Relaxed structures: P63/mmc Mg(0001) on P4/mbm V3B2(201)

11 cells of Mg(0001) on 2 of V3B2(201), with [5-4-10] along [10-2]; the film is strained by +2.9% and −2.5% in the plane and +0.0% along its normal. The learned potential PET-MAD placed the film on the substrate, for up to three pairs of terminations. DFT then relaxed up to 6 Å on each side of the interface, with the rest of the substrate held and the rest of the film rigid, and the same atoms of each slab alone.

The interface (B48Mg55V72), relaxed in r2SCAN+rVV10:
175
Lattice="0 8.2782 0 -11.3961 0 0 0 0 38.4" pbc="T T F"
B -9.219 2.188 7.5
B -3.521 2.188 7.5
B -10.723 6.328 7.501
B -5.025 6.328 7.501
V -10.308 0.287 7.704
V -4.61 0.287 7.704
V -9.633 4.426 7.703
V -3.935 4.426 7.703
V -11.353 2.614 7.853
V -5.655 2.614 7.853
V -8.592 6.752 7.854
V -2.894 6.752 7.854
V -7.587 0.863 8.25
V -1.889 0.863 8.25
B -7.906 3.068 8.207
B -2.208 3.068 8.207
B -6.34 7.209 8.207
B -0.642 7.209 8.207
V -6.66 5.003 8.251
V -0.962 5.003 8.251
B -10.776 4.132 9.507
B -5.077 4.132 9.507
B -9.167 8.27 9.507
B -3.469 8.27 9.507
V -9.558 2.246 9.703
V -3.86 2.246 9.703
V -10.386 6.385 9.703
V -4.688 6.385 9.703
V -5.7 0.453 9.915
V -0.002 0.453 9.915
V -8.544 4.592 9.916
V -2.846 4.592 9.916
V -6.722 2.784 10.227
V -1.024 2.784 10.227
V -7.523 6.923 10.226
V -1.825 6.923 10.226
B -7.913 0.875 10.413
B -2.215 0.875 10.413
B -6.333 5.014 10.413
B -0.635 5.014 10.413
B -10.769 1.96 11.554
B -5.071 1.96 11.554
B -9.173 6.099 11.554
B -3.475 6.099 11.554
V -9.562 0.047 11.727
V -3.864 0.047 11.727
V -10.381 4.186 11.727
V -4.683 4.186 11.727
V -8.544 2.399 12.015
V -2.846 2.399 12.015
V -5.7 6.537 12.015
V -0.002 6.537 12.015
V -6.715 0.606 12.301
V -1.017 0.606 12.301
V -7.53 4.745 12.301
V -1.832 4.745 12.301
B -6.33 2.83 12.464
B -0.632 2.83 12.464
B -7.915 6.969 12.464
B -2.217 6.969 12.464
B -9.184 3.924 13.63
B -3.483 3.922 13.615
B -10.758 8.063 13.63
B -5.067 8.062 13.615
V -10.386 2.012 13.795
V -4.692 2.01 13.779
V -3.856 6.148 13.774
V -9.555 6.151 13.792
V -8.55 0.216 14.082
V -2.845 0.216 14.061
V -5.704 4.351 14.066
V 0.001 4.353 14.08
V -7.542 2.566 14.366
V -1.834 2.569 14.358
V -6.716 6.708 14.355
V -1.004 6.704 14.358
B -6.335 0.652 14.531
B -0.623 0.657 14.531
B -7.922 4.793 14.538
B -2.215 4.787 14.527
B -5.064 5.883 15.648
B -9.192 1.742 15.713
B -3.485 1.744 15.664
B -10.757 5.881 15.698
V -3.878 3.967 15.844
V -4.67 8.116 15.842
V -9.576 3.974 15.885
V -10.371 8.11 15.884
V -5.704 2.166 16.149
V -2.849 6.305 16.136
V -11.395 2.169 16.188
V -8.548 6.311 16.177
V -7.545 0.379 16.426
V -1.837 0.37 16.367
V -6.71 4.513 16.399
V -1.01 4.507 16.414
B -7.937 2.621 16.599
B -2.228 2.621 16.571
B -6.316 6.769 16.553
B -0.623 6.756 16.588
V -3.804 1.766 17.841
B -5.068 3.655 17.816
V -4.724 5.9 17.793
B -3.479 7.811 17.809
V -9.536 1.773 17.935
B -10.782 3.687 17.89
V -10.447 5.907 17.9
B -9.152 7.807 17.873
V -5.645 0.036 18.202
V -2.887 4.166 18.227
V -8.498 4.179 18.266
V -0.025 8.259 18.291
V -6.77 2.319 18.382
V -1.125 2.322 18.43
V -1.85 6.442 18.365
V -7.365 6.484 18.403
B -2.153 0.4 18.482
B -6.319 4.543 18.588
B -0.723 4.543 18.643
B -7.849 0.399 18.68
Mg -4.89 3.059 20.28
Mg -10.383 4.174 20.346
Mg -9.321 7.344 20.283
Mg -4.068 6.078 20.494
Mg -3.006 0.711 20.552
Mg -8.333 2.092 20.647
Mg -11.301 1.337 20.807
Mg -1.931 3.781 20.775
Mg -7.22 4.985 20.753
Mg -0.737 6.644 20.784
Mg -6.37 8.185 20.771
Mg -7.984 0.31 23.247
Mg -4.798 1.06 23.189
Mg -1.714 1.82 23.245
Mg -9.963 2.623 23.242
Mg -6.865 3.275 23.217
Mg -3.826 4.087 23.152
Mg -8.985 5.58 23.173
Mg -5.855 6.337 23.23
Mg -2.71 7.101 23.166
Mg -0.621 4.843 23.274
Mg -10.988 7.863 23.283
Mg -3.041 0.629 25.792
Mg -11.329 1.381 25.792
Mg -8.221 2.134 25.792
Mg -5.113 2.886 25.792
Mg -2.005 3.639 25.792
Mg -10.293 4.392 25.792
Mg -7.185 5.144 25.792
Mg -4.077 5.897 25.792
Mg -0.969 6.649 25.792
Mg -9.257 7.402 25.792
Mg -6.149 8.154 25.792
Mg -7.916 0.328 28.384
Mg -4.808 1.081 28.384
Mg -1.7 1.833 28.384
Mg -9.988 2.586 28.384
Mg -6.88 3.338 28.384
Mg -3.772 4.091 28.384
Mg -0.664 4.843 28.384
Mg -8.952 5.596 28.384
Mg -5.844 6.348 28.384
Mg -2.736 7.101 28.384
Mg -11.024 7.853 28.384
Mg -3.041 0.628 30.996
Mg -11.329 1.38 30.996
Mg -8.221 2.133 30.996
Mg -5.113 2.885 30.996
Mg -2.005 3.638 30.996
Mg -10.293 4.391 30.996
Mg -7.185 5.143 30.996
Mg -4.077 5.896 30.996
Mg -0.969 6.648 30.996
Mg -9.257 7.401 30.996
Mg -6.149 8.153 30.996

The strained slab of P63/mmc Mg(0001) alone (Mg55), relaxed in r2SCAN+rVV10:
55
Lattice="0 8.2782 0 -11.3961 0 0 0 0 24" pbc="T T F"
Mg -3.044 0.617 6.807
Mg -11.332 1.37 6.806
Mg -8.225 2.122 6.805
Mg -5.117 2.874 6.805
Mg -2.008 3.627 6.805
Mg -10.296 4.381 6.806
Mg -7.188 5.132 6.805
Mg -4.081 5.884 6.807
Mg -0.973 6.637 6.805
Mg -9.26 7.39 6.806
Mg -6.152 8.143 6.806
Mg -7.924 0.315 9.439
Mg -4.815 1.067 9.438
Mg -1.707 1.819 9.439
Mg -9.995 2.573 9.438
Mg -6.888 3.325 9.437
Mg -3.78 4.077 9.438
Mg -0.671 4.83 9.438
Mg -8.96 5.583 9.439
Mg -5.852 6.335 9.439
Mg -2.744 7.087 9.438
Mg -11.032 7.84 9.438
Mg -3.047 0.626 11.997
Mg -11.335 1.378 11.997
Mg -8.227 2.131 11.997
Mg -5.12 2.884 11.997
Mg -2.011 3.636 11.997
Mg -10.3 4.389 11.997
Mg -7.191 5.141 11.997
Mg -4.083 5.894 11.997
Mg -0.975 6.646 11.997
Mg -9.264 7.399 11.997
Mg -6.155 8.152 11.997
Mg -7.922 0.325 14.59
Mg -4.814 1.078 14.59
Mg -1.706 1.83 14.59
Mg -9.995 2.583 14.59
Mg -6.886 3.335 14.59
Mg -3.779 4.088 14.59
Mg -0.67 4.84 14.59
Mg -8.959 5.593 14.59
Mg -5.851 6.345 14.59
Mg -2.743 7.098 14.59
Mg -11.031 7.851 14.59
Mg -3.048 0.625 17.202
Mg -11.336 1.377 17.202
Mg -8.228 2.13 17.202
Mg -5.12 2.883 17.202
Mg -2.012 3.635 17.202
Mg -10.3 4.388 17.202
Mg -7.192 5.14 17.202
Mg -4.084 5.893 17.202
Mg -0.976 6.646 17.202
Mg -9.264 7.398 17.202
Mg -6.156 8.151 17.202
